Relaxed structures: Cmce Ga(001) on Fm-3m Al(111)

3 cells of Ga(001) on 7 of Al(111), with [310] along [2-31]; the film is strained by −1.6% and −3.8% in the plane and +3.4% along its normal. The learned potential PET-MAD placed the film on the substrate, for up to three pairs of terminations. DFT then relaxed up to 6 Å on each side of the interface, with the rest of the substrate held and the rest of the film rigid, and the same atoms of each slab alone.

The interface (Al42Ga36), relaxed in r2SCAN+rVV10:
78
Lattice="-1.4063 7.3076 0 -5.6254 -4.8717 0 0 0 40.32" pbc="T T F"
Al -5.627 -1.633 7.251
Al -2.814 -1.633 7.251
Al -4.221 0.803 7.251
Al -1.408 0.803 7.251
Al -5.627 3.239 7.251
Al -2.814 3.239 7.251
Al -1.408 5.675 7.251
Al -5.624 -3.252 9.569
Al -4.217 -0.816 9.569
Al -1.405 -0.816 9.569
Al -5.624 1.62 9.569
Al -2.811 1.62 9.569
Al -4.217 4.056 9.569
Al -1.405 4.056 9.569
Al -4.219 -2.436 11.866
Al -5.625 0 11.866
Al -2.813 0 11.866
Al 0 0 11.866
Al -4.219 2.436 11.866
Al -1.406 2.436 11.866
Al -2.813 4.872 11.866
Al -5.625 -1.624 14.162
Al -2.813 -1.624 14.162
Al -4.219 0.812 14.162
Al -1.406 0.812 14.162
Al -5.625 3.248 14.162
Al -2.813 3.248 14.162
Al -1.406 5.684 14.162
Al -5.599 -3.251 16.447
Al -4.227 -0.815 16.527
Al -1.432 -0.825 16.453
Al -5.606 1.611 16.503
Al -2.807 1.638 16.453
Al -4.221 4.061 16.509
Al -1.397 4.068 16.514
Al -0.027 -0.021 18.682
Al -1.334 2.394 18.72
Al -2.794 0.056 18.751
Al -4.216 2.433 18.825
Al -2.789 4.857 18.831
Al -4.179 -2.42 18.876
Al -5.64 0.006 19.071
Ga -5.876 2.289 21.003
Ga -3.219 -0.959 21.094
Ga -1.726 3.36 21.072
Ga -1.236 0.769 21.208
Ga -4.047 3.943 21.657
Ga -5.378 -0.088 21.879
Ga -6.037 -2.254 23.321
Ga -1.777 -1.31 23.302
Ga -4.601 1.926 23.429
Ga -2.373 1.102 24.023
Ga -3.8 -2.908 24.102
Ga -1.034 5.178 24.156
Ga -3.149 -0.869 25.664
Ga -5.971 2.374 25.684
Ga -1.76 3.145 25.662
Ga -5.347 -0.126 26.449
Ga -1.128 0.686 26.449
Ga -3.941 3.934 26.449
Ga -6.057 -2.153 28.006
Ga -1.838 -1.341 28.006
Ga -4.651 1.906 28.006
Ga -3.85 -2.912 28.748
Ga -2.444 1.148 28.748
Ga -1.037 5.208 28.748
Ga -3.071 -0.905 30.388
Ga -5.883 2.343 30.388
Ga -1.664 3.155 30.388
Ga -5.285 -0.143 31.05
Ga -1.066 0.669 31.05
Ga -3.879 3.917 31.05
Ga -2.086 -1.277 32.936
Ga -4.899 1.971 32.936
Ga -0.68 2.783 32.936
Ga -4.006 -2.891 33.168
Ga -2.6 1.169 33.168
Ga -1.194 5.229 33.168

The strained slab of Cmce Ga(001) alone (Ga36), relaxed in r2SCAN+rVV10:
36
Lattice="-1.4063 7.3076 0 -5.6254 -4.8717 0 0 0 25.6" pbc="T T F"
Ga -3.488 -1.352 6.891
Ga -1.567 0.319 6.948
Ga -6.301 1.896 6.891
Ga -2.082 2.708 6.895
Ga -5.785 -0.491 6.955
Ga -4.379 3.568 6.951
Ga -5.953 -2.192 8.964
Ga -1.735 -1.38 8.96
Ga -4.548 1.866 8.96
Ga -3.729 -2.96 9.541
Ga -6.544 0.289 9.544
Ga -2.323 1.101 9.54
Ga -3.153 -0.907 11.209
Ga -5.965 2.341 11.209
Ga -1.747 3.151 11.21
Ga -5.344 -0.15 11.973
Ga -1.125 0.662 11.973
Ga -3.938 3.91 11.973
Ga -6.054 -2.178 13.53
Ga -1.835 -1.366 13.53
Ga -4.648 1.882 13.53
Ga -3.847 -2.936 14.272
Ga -2.441 1.123 14.272
Ga -1.034 5.183 14.272
Ga -3.068 -0.93 15.912
Ga -5.88 2.318 15.912
Ga -1.661 3.13 15.912
Ga -5.282 -0.167 16.574
Ga -1.063 0.645 16.574
Ga -3.876 3.892 16.574
Ga -2.083 -1.302 18.46
Ga -4.896 1.946 18.46
Ga -0.677 2.758 18.46
Ga -4.003 -2.915 18.692
Ga -2.597 1.144 18.692
Ga -1.191 5.204 18.692
